Relaxed surfaces of BaSrSi8Ru8Ca4 (P4/mmm)

Miller indices refer to the conventional cell with roughly a = 4.3 Å, c = 23.2 Å. A slab's termination, or an adsorbate's site, needn't be the most stable one. Unless it was free, the lattice is the bulk crystal's, which may come from another functional.

A (001) slab (1 Ba, 4 Ca, 8 Ru, 8 Si and 1 Sr atoms), relaxed in r2SCAN with the first 12 atoms held:
22
Lattice="4.2616 0 0 0 4.2616 0 0 0 37.2664" pbc="T T F"
Ba 0 0 12.848
Si 2.131 2.131 14.664
Ru 2.131 0 15.692
Ru 0 2.131 15.692
Si 0 0 16.738
Ca 2.131 2.131 17.797
Ca 0 0 20.117
Si 2.131 2.131 21.175
Ru 2.131 0 22.231
Ru 0 2.131 22.231
Si 0 0 23.31
Sr 2.131 2.131 24.742
Ca 2.131 2.131 7.914
Si 0 0 8.978
Ru 2.131 0 10.006
Ru 0 2.131 10.006
Si 2.131 2.131 11.043
Si 0 0 26.164
Ru 2.131 0 27.25
Ru 0 2.131 27.25
Si 2.131 2.131 28.29
Ca 0 0 29.354

A (101) slab (3 Ba, 12 Ca, 24 Ru, 24 Si and 3 Sr atoms), relaxed in r2SCAN:
66
Lattice="4.2616 0 0 0 24.1651 0 0 0 27.8797" pbc="T T F"
Si 2.131 1.489 7.969
Si 0 13.298 7.954
Ru 0 2.423 8.217
Ru 2.131 14.233 8.206
Ca 2.131 4.552 8.378
Ca 0 16.36 8.363
Si 0 19.486 9.222
Si 2.131 7.669 9.271
Ru 2.131 20.433 9.399
Ru 0 8.613 9.456
Ba 0 23.301 9.507
Sr 2.131 11.241 9.552
Ru 2.131 2.063 10.222
Ru 0 13.865 10.207
Si 0 3.097 10.438
Si 2.131 14.917 10.43
Ca 0 6.336 11.118
Ca 2.131 18.15 11.087
Ru 0 20.288 11.427
Ru 2.131 8.475 11.474
Si 2.131 21.305 11.548
Si 0 9.556 11.599
Si 0 12.318 12.043
Si 2.131 0.56 12.063
Ru 2.131 13.384 12.238
Ru 0 1.578 12.26
Ca 2.131 3.688 12.711
Ca 0 15.505 12.679
Si 0 18.901 13.346
Si 2.131 7.069 13.375
Ru 0 8.143 13.546
Ru 2.131 19.966 13.519
Sr 2.131 10.579 13.94
Ba 0 22.662 13.94
Ru 0 13.016 14.333
Ru 2.131 1.193 14.361
Si 0 2.258 14.534
Si 2.131 14.09 14.505
Ca 0 5.654 15.201
Ca 2.131 17.471 15.168
Ru 2.131 7.775 15.642
Ru 0 19.581 15.62
Si 0 8.84 15.836
Si 2.131 20.599 15.816
Si 0 11.603 16.28
Si 2.131 24.019 16.332
Ru 2.131 12.684 16.405
Ru 0 0.871 16.452
Ca 2.131 3.009 16.793
Ca 0 14.823 16.762
Si 2.131 6.242 17.45
Si 0 18.062 17.441
Ru 0 7.294 17.673
Ru 2.131 19.096 17.657
Sr 2.131 9.918 18.327
Ru 0 12.546 18.424
Ba 0 22.023 18.373
Ru 2.131 0.726 18.481
Si 2.131 13.49 18.608
Si 0 1.673 18.658
Ca 0 4.799 19.517
Ca 2.131 16.607 19.502
Ru 2.131 6.926 19.673
Ru 0 18.736 19.663
Si 0 7.861 19.926
Si 2.131 19.67 19.911

A (113) slab (4 Ba, 16 Ca, 32 Ru, 32 Si and 4 Sr atoms), relaxed in r2SCAN with the first 36 atoms held:
88
Lattice="6.0269 0 0 3.0134 25.4464 0 0 0 27.6023" pbc="T T F"
Ru 1.507 1.052 11.753
Ru 4.52 1.052 11.753
Ca 3.013 5.724 11.917
Si 3.013 14.451 12.01
Ba 3.013 23.305 12.152
Si 6.027 6.713 12.293
Ca 6.027 15.441 12.386
Ru 4.52 20.112 12.55
Ru 7.534 20.112 12.55
Si 6.027 25.002 12.797
Ru 4.52 12.929 13.044
Ru 7.534 12.929 13.044
Si 3.013 8.709 13.052
Ca 3.013 17.609 13.211
Si 6.027 1.495 13.534
Sr 6.027 10.047 13.56
Si 6.027 18.598 13.587
Ca 3.013 2.484 13.91
Ru 1.507 7.165 14.077
Ru 4.52 7.165 14.077
Si 3.013 11.385 14.069
Si 3.013 20.538 14.324
Ru 4.52 25.428 14.57
Ru 7.534 25.428 14.57
Ca 6.027 4.653 14.734
Si 6.027 13.38 14.827
Ba 6.027 22.235 14.969
Si 3.013 5.643 15.11
Ca 3.013 14.37 15.203
Ru 4.52 19.041 15.367
Ru 7.534 19.041 15.367
Si 3.013 23.931 15.613
Si 6.027 7.638 15.868
Ru 1.507 11.858 15.86
Ru 4.52 11.858 15.86
Ca 6.027 16.539 16.027
Si 6.027 3.56 8.112
Ca 3.013 4.495 8.162
Ru 1.516 9.162 8.612
Ru 4.511 9.162 8.612
Ca 6.027 6.818 8.916
Si 3.013 22.596 8.901
Ba 6.027 24.407 9.026
Ru 1.569 2.133 9.062
Ru 4.458 2.133 9.062
Si 6.027 15.501 9.392
Ca 3.013 16.331 9.398
Si 3.013 7.671 9.503
Ru 4.594 21.228 9.83
Ru 7.459 21.228 9.83
Si 6.027 0.617 9.967
Si 6.027 9.757 10.256
Ru 4.514 13.997 10.306
Ru 7.54 13.997 10.306
Ca 6.027 18.678 10.259
Sr 3.013 11.126 10.489
Si 3.013 19.743 10.742
Si 3.013 2.681 10.841
Ca 6.027 3.575 11.12
Si 6.027 12.434 11.24
Ru 1.511 8.209 11.289
Ru 4.516 8.209 11.289
Si 6.027 21.706 11.595
Sr 3.013 9.083 16.255
Si 3.013 17.415 16.292
Si 3.013 0.405 16.383
Si 6.027 10.233 16.815
Ca 6.027 1.431 16.864
Ru 1.503 6.103 16.937
Ru 4.524 6.103 16.937
Si 6.027 19.476 17.156
Ru 4.475 24.369 17.333
Ru 7.579 24.369 17.333
Ca 3.013 3.692 17.743
Si 3.013 12.286 17.675
Si 6.027 4.542 17.813
Ru 4.461 17.963 18.068
Ru 7.593 17.963 18.068
Ba 3.013 21.155 18.083
Ca 6.027 13.284 18.187
Si 6.027 22.957 18.236
Si 3.013 6.91 18.487
Ru 1.466 10.747 18.551
Ru 4.561 10.747 18.551
Ca 3.013 15.604 18.981
Si 6.027 16.522 19.016
Sr 6.027 7.962 19.247
Si 3.013 9.268 19.466

A (103) slab (3 Ba, 12 Ca, 24 Ru, 24 Si and 3 Sr atoms), relaxed in r2SCAN:
66
Lattice="4.2616 0 0 0 27.0045 0 0 0 26.9909" pbc="T T F"
Si 0 17.718 8.003
Si 2.131 4.409 8.136
Ru 2.131 18.408 8.497
Ru 0 5.098 8.639
Si 0 9.907 8.706
Si 2.131 23.672 8.822
Ru 2.131 10.776 9.248
Ca 2.131 15.694 9.217
Ca 0 2.416 9.35
Ru 0 24.539 9.368
Sr 2.131 7.5 9.601
Ba 0 21.011 9.563
Ca 0 12.547 10.198
Ru 0 17.529 10.328
Ca 2.131 26.299 10.333
Ru 2.131 4.262 10.471
Si 2.131 18.44 10.819
Si 0 5.234 10.981
Ru 0 9.698 11.025
Ru 2.131 23.458 11.143
Si 2.131 10.629 11.583
Si 0 15.544 11.632
Si 0 24.375 11.695
Si 2.131 2.282 11.766
Ru 2.131 16.49 12.157
Ru 0 3.233 12.287
Si 0 7.668 12.316
Si 2.131 21.476 12.462
Ru 2.131 8.628 12.837
Ca 2.131 13.607 12.989
Ru 0 22.388 12.969
Ca 0 0.353 13.126
Sr 2.131 5.432 13.495
Ba 0 18.934 13.495
Ca 0 10.511 13.864
Ru 0 15.48 14.021
Ca 2.131 24.261 14.002
Ru 2.131 2.236 14.153
Si 2.131 16.392 14.529
Si 0 3.195 14.675
Ru 0 7.63 14.704
Ru 2.131 21.378 14.834
Si 2.131 8.582 15.225
Si 0 13.493 15.296
Si 2.131 0.235 15.408
Si 0 22.324 15.359
Ru 2.131 14.411 15.847
Ru 0 1.165 15.966
Si 0 5.63 16.01
Si 2.131 19.428 16.172
Ru 2.131 6.602 16.52
Ca 2.131 11.569 16.657
Ru 0 20.339 16.662
Ca 0 25.321 16.793
Sr 2.131 3.364 17.39
Ba 0 16.857 17.428
Ca 0 8.448 17.641
Ru 0 13.33 17.623
Ru 2.131 0.088 17.742
Ca 2.131 22.174 17.774
Si 2.131 14.196 18.169
Si 0 0.957 18.285
Ru 0 5.766 18.352
Ru 2.131 19.46 18.494
Si 2.131 6.455 18.854
Si 0 20.15 18.988

A (102) slab (3 Ba, 12 Ca, 24 Ru, 24 Si and 3 Sr atoms), relaxed in r2SCAN with the first 27 atoms held:
66
Lattice="4.2616 0 0 0 25.2673 0 0 0 28.7464" pbc="T T F"
Ru 0 12.841 12.146
Ru 0 0.52 12.259
Ru 2.131 19.715 12.346
Ru 2.131 7.395 12.459
Si 2.131 13.834 12.503
Si 0 8.411 12.823
Ca 2.131 2.502 12.969
Ba 0 22.392 13.305
Ca 2.131 17.015 13.642
Si 0 11.106 13.788
Si 2.131 5.683 14.108
Ru 2.131 12.122 14.152
Ru 2.131 25.069 14.265
Ru 0 18.997 14.352
Ru 0 6.676 14.465
Si 0 0.787 14.618
Si 2.131 19.965 14.699
Ca 0 14.112 14.866
Sr 2.131 9.04 15.311
Ca 0 3.967 15.757
Si 2.131 23.382 15.924
Si 0 17.293 16.005
Ru 0 11.403 16.158
Ru 0 24.35 16.271
Ru 2.131 18.278 16.358
Ru 2.131 5.958 16.47
Si 2.131 12.397 16.514
Si 2.131 1.095 7.966
Si 0 20.371 8.063
Ru 0 1.982 8.363
Ru 2.131 21.113 8.456
Ca 2.131 4.05 8.81
Ba 0 23.86 9.14
Ca 2.131 18.527 9.551
Si 0 12.648 9.821
Si 2.131 6.991 10.156
Ru 2.131 13.591 10.197
Ru 2.131 1.302 10.289
Ru 0 20.489 10.394
Ru 0 7.89 10.524
Si 0 2.284 10.662
Si 2.131 21.456 10.749
Ca 0 15.526 10.92
Sr 2.131 10.412 11.115
Ca 0 5.353 11.758
Si 2.131 24.813 11.898
Si 0 18.698 11.969
Si 0 6.981 16.842
Ca 2.131 1.107 16.977
Ba 0 21.028 17.508
Ca 2.131 15.614 17.599
Si 0 9.615 17.759
Si 2.131 4.17 18.039
Ru 2.131 10.652 18.112
Ru 2.131 23.806 18.211
Ru 0 17.544 18.309
Ru 0 5.161 18.426
Si 0 24.708 18.581
Si 2.131 18.49 18.682
Ca 0 12.641 18.942
Sr 2.131 7.578 19.476
Ca 0 2.398 19.908
Ru 0 10.105 20.053
Ru 2.131 4.46 20.345
Si 2.131 10.871 20.441
Si 0 5.347 20.75

A (203) slab (5 Ba, 20 Ca, 40 Ru, 40 Si and 5 Sr atoms), relaxed in r2SCAN with the first 51 atoms held:
110
Lattice="4.2616 0 0 0 49.2607 0 0 0 28.3331" pbc="T T F"
Ru 2.131 7.955 11.922
Ru 0 32.585 11.922
Si 2.131 0.094 12.016
Si 0 8.997 12.202
Ru 0 1.087 12.282
Ca 2.131 17.639 12.318
Ru 2.131 25.717 12.282
Si 0 26.728 12.554
Sr 2.131 35.01 12.573
Si 0 43.292 12.593
Ca 2.131 3.12 12.829
Si 0 11.762 12.945
Ru 0 19.672 12.864
Ru 2.131 44.303 12.864
Si 2.131 20.665 13.131
Ru 2.131 12.804 13.225
Ru 0 37.434 13.225
Ca 0 29.99 13.431
Si 2.131 38.454 13.499
Ba 0 47.049 13.602
Si 2.131 6.383 13.706
Ca 0 14.846 13.774
Ru 0 7.402 13.98
Ru 2.131 32.032 13.98
Si 2.131 24.171 14.073
Ru 2.131 0.534 14.34
Ru 0 25.164 14.34
Si 0 33.075 14.26
Ca 2.131 41.717 14.376
Si 0 1.545 14.612
Sr 2.131 9.827 14.631
Si 0 18.108 14.651
Ru 2.131 19.119 14.922
Ca 2.131 27.197 14.887
Ru 0 43.75 14.922
Si 0 35.839 15.003
Si 2.131 44.743 15.189
Ru 0 12.251 15.283
Ru 2.131 36.881 15.283
Ca 0 4.807 15.489
Si 2.131 13.271 15.557
Ba 0 21.865 15.66
Si 2.131 30.46 15.763
Ca 0 38.923 15.832
Ru 2.131 6.849 16.037
Ru 0 31.479 16.037
Si 2.131 48.249 16.131
Si 0 7.891 16.318
Ca 2.131 16.533 16.434
Ru 2.131 24.611 16.398
Ru 0 49.242 16.398
Si 2.131 1.314 7.959
Ru 0 2.232 8.282
Si 0 44.605 8.545
Ca 2.131 4.327 8.564
Si 0 13.044 8.912
Ru 2.131 45.381 8.875
Ru 2.131 13.96 9.24
Ba 0 48.175 9.332
Ca 0 16.057 9.524
Si 2.131 7.376 9.658
Ru 0 8.304 9.953
Si 2.131 25.324 9.982
Ca 2.131 42.892 10.182
Ru 2.131 1.707 10.259
Ru 0 26.251 10.296
Sr 2.131 10.89 10.356
Si 0 2.716 10.549
Si 0 19.135 10.576
Ca 2.131 28.361 10.647
Ru 2.131 20.079 10.886
Si 0 37.035 10.935
Ru 0 44.924 10.859
Si 2.131 45.913 11.131
Ru 0 13.43 11.207
Ru 2.131 38.016 11.217
Ca 0 5.868 11.388
Ba 0 22.892 11.363
Si 2.131 14.447 11.509
Si 2.131 31.584 11.673
Ca 0 40.009 11.795
Si 0 25.592 16.652
Si 0 42.136 16.666
Ca 2.131 2.054 16.939
Ru 0 18.532 16.932
Sr 2.131 33.971 16.85
Si 0 10.599 17.023
Ru 2.131 43.144 16.952
Si 2.131 19.513 17.216
Ru 2.131 11.658 17.291
Ru 0 36.518 17.253
Si 2.131 37.458 17.562
Si 2.131 5.192 17.745
Ca 0 28.82 17.663
Ba 0 46.007 17.887
Ca 0 13.699 17.964
Ru 2.131 30.928 18.023
Ru 0 6.212 18.05
Si 0 31.854 18.34
Ru 2.131 48.851 18.376
Ca 2.131 40.537 18.634
Si 0 0.521 18.673
Sr 2.131 8.704 18.897
Ru 0 42.642 18.927
Si 2.131 43.56 19.243
Ru 0 11.262 19.272
Si 2.131 12.056 19.598
Ca 0 3.578 19.749
Ru 2.131 5.668 20.021
Si 0 6.586 20.351

A (113) slab (4 Ba, 16 Ca, 32 Ru, 32 Si and 4 Sr atoms), relaxed in r2SCAN with the first 36 atoms held:
88
Lattice="6.0269 0 0 3.0134 25.4464 0 0 0 27.8537" pbc="T T F"
Ru 4.52 16.9 11.76
Ru 7.534 16.9 11.76
Si 3.013 21.79 12.007
Si 6.027 5.497 12.262
Ru 1.507 9.717 12.254
Ru 4.52 9.717 12.254
Ca 6.027 14.397 12.421
Si 6.027 23.73 12.744
Sr 3.013 6.835 12.77
Si 3.013 15.387 12.797
Ca 3.013 24.719 13.12
Ru 1.507 3.953 13.287
Ru 4.52 3.953 13.287
Si 6.027 8.173 13.279
Si 6.027 17.326 13.534
Ru 4.52 22.216 13.78
Ru 7.534 22.216 13.78
Ca 3.013 1.441 13.944
Si 3.013 10.169 14.037
Ba 3.013 19.023 14.179
Si 6.027 2.431 14.32
Ca 6.027 11.158 14.413
Ru 4.52 15.83 14.577
Ru 7.534 15.83 14.577
Si 6.027 20.72 14.823
Si 3.013 4.427 15.078
Ru 1.507 8.647 15.07
Ru 4.52 8.647 15.07
Ca 3.013 13.327 15.237
Sr 6.027 5.764 15.587
Si 6.027 14.316 15.613
Si 3.013 22.659 15.561
Ca 6.027 23.648 15.937
Ru 1.507 2.882 16.103
Ru 4.52 2.882 16.103
Si 3.013 7.102 16.095
Si 6.027 19.35 8.109
Ba 3.013 21.135 8.476
Si 3.013 12.239 8.648
Ca 6.027 13.15 8.652
Ru 4.442 18.004 9.051
Ru 7.612 18.004 9.051
Si 6.027 22.567 9.339
Ca 3.013 15.441 9.478
Ru 1.445 10.788 9.574
Ru 4.582 10.788 9.574
Si 3.013 6.52 9.665
Sr 6.027 7.833 9.74
Si 6.027 16.5 9.951
Ca 3.013 0.268 10.147
Si 3.013 24.85 10.053
Si 3.013 9.211 10.448
Ru 1.486 5.026 10.551
Ru 4.541 5.026 10.551
Si 3.013 18.494 10.82
Ru 4.518 23.278 10.915
Ru 7.535 23.278 10.915
Ca 6.027 2.533 10.972
Si 6.027 11.354 11.347
Ba 6.027 19.996 11.45
Si 3.013 3.501 11.474
Ca 3.013 12.231 11.649
Si 3.013 16.253 16.36
Ru 4.525 21.164 16.571
Ru 7.529 21.164 16.571
Ca 6.027 0.365 16.734
Si 6.027 9.091 16.879
Si 3.013 1.251 17.016
Ru 4.537 14.762 17.326
Ru 7.516 14.762 17.326
Ca 3.013 10.094 17.379
Ba 6.027 17.895 17.484
Si 3.013 19.721 17.672
Ru 1.534 7.581 17.809
Ru 4.493 7.58 17.809
Si 6.027 3.396 17.905
Ca 6.027 12.416 18.247
Si 3.013 13.27 18.244
Si 6.027 21.684 18.344
Sr 3.013 4.773 18.623
Si 6.027 6.09 18.691
Ru 1.569 1.826 18.789
Ru 4.458 1.826 18.789
Ca 3.013 22.556 18.962
Ru 4.56 20.201 19.276
Ru 7.494 20.201 19.276
Si 6.027 0.392 19.734
Ca 6.027 24.905 19.685

A (111) slab (4 Ba, 16 Ca, 32 Ru, 32 Si and 4 Sr atoms), relaxed in r2SCAN with the first 34 atoms held:
88
Lattice="6.0269 0 0 3.0134 23.9765 0 0 0 28.58" pbc="T T F"
Sr 3.013 11.041 12.069
Si 6.027 12.461 12.249
Ru 1.507 1.874 12.426
Ru 4.52 1.874 12.426
Si 3.013 14.579 12.517
Ca 6.027 15.63 12.65
Ca 3.013 17.931 12.942
Si 6.027 18.981 13.075
Ru 1.507 8.361 13.248
Ru 4.52 8.361 13.248
Si 3.013 21.04 13.335
Ba 6.027 22.84 13.564
Si 6.027 0.665 13.792
Ru 4.52 13.343 13.879
Ru 7.534 13.343 13.879
Si 3.013 2.723 14.052
Ca 6.027 3.773 14.185
Ca 3.013 6.074 14.477
Si 6.027 7.125 14.61
Ru 4.52 19.83 14.701
Ru 7.534 19.83 14.701
Si 3.013 9.243 14.878
Sr 6.027 10.663 15.058
Si 3.013 12.083 15.238
Ru 1.507 1.495 15.416
Ru 4.52 1.495 15.416
Si 6.027 14.201 15.507
Ca 3.013 15.251 15.64
Ca 6.027 17.552 15.931
Si 3.013 18.602 16.064
Ru 1.507 7.983 16.238
Ru 4.52 7.983 16.238
Si 6.027 20.661 16.325
Ba 3.013 22.462 16.553
Ru 4.548 14.028 8.121
Ru 7.506 14.028 8.121
Sr 6.027 11.394 8.9
Si 3.013 10.032 9.153
Si 3.013 12.747 9.305
Ca 3.013 16.003 9.418
Ru 1.446 2.193 9.574
Ru 4.58 2.194 9.574
Si 6.027 15.011 9.589
Ca 6.027 18.402 9.864
Si 3.013 19.214 10.153
Ba 3.013 23.333 10.332
Ru 1.456 8.805 10.359
Ru 4.571 8.805 10.359
Si 6.027 21.514 10.544
Si 3.013 1.089 10.791
Ca 3.013 4.181 10.862
Ru 4.52 13.716 10.922
Ru 7.534 13.716 10.922
Si 6.027 3.112 11.086
Ca 6.027 6.473 11.308
Si 3.013 7.551 11.587
Ru 4.506 20.204 11.665
Ru 7.547 20.204 11.665
Si 6.027 9.73 11.939
Si 3.013 0.263 16.796
Ru 4.517 12.942 16.917
Ru 7.537 12.942 16.917
Si 6.027 2.411 17.022
Ca 3.013 3.467 17.081
Ca 6.027 5.667 17.424
Si 3.013 6.622 17.511
Ru 4.521 19.458 17.664
Ru 7.533 19.458 17.664
Si 6.027 8.846 17.9
Si 6.027 11.554 17.996
Sr 3.013 10.284 18.25
Ru 1.524 1.175 18.429
Ru 4.502 1.175 18.429
Si 3.013 13.938 18.413
Ca 6.027 14.731 18.712
Si 6.027 18.177 18.993
Ru 1.54 7.512 19.102
Ru 4.487 7.512 19.102
Ca 3.013 17.141 19.191
Si 3.013 20.228 19.313
Si 3.013 23.85 19.553
Ba 6.027 21.991 19.757
Si 3.013 2.224 19.907
Ca 6.027 3.002 20.206
Si 6.027 6.297 20.362
Ru 4.59 19.114 20.509
Ru 7.464 19.114 20.509
Ca 3.013 5.445 20.567
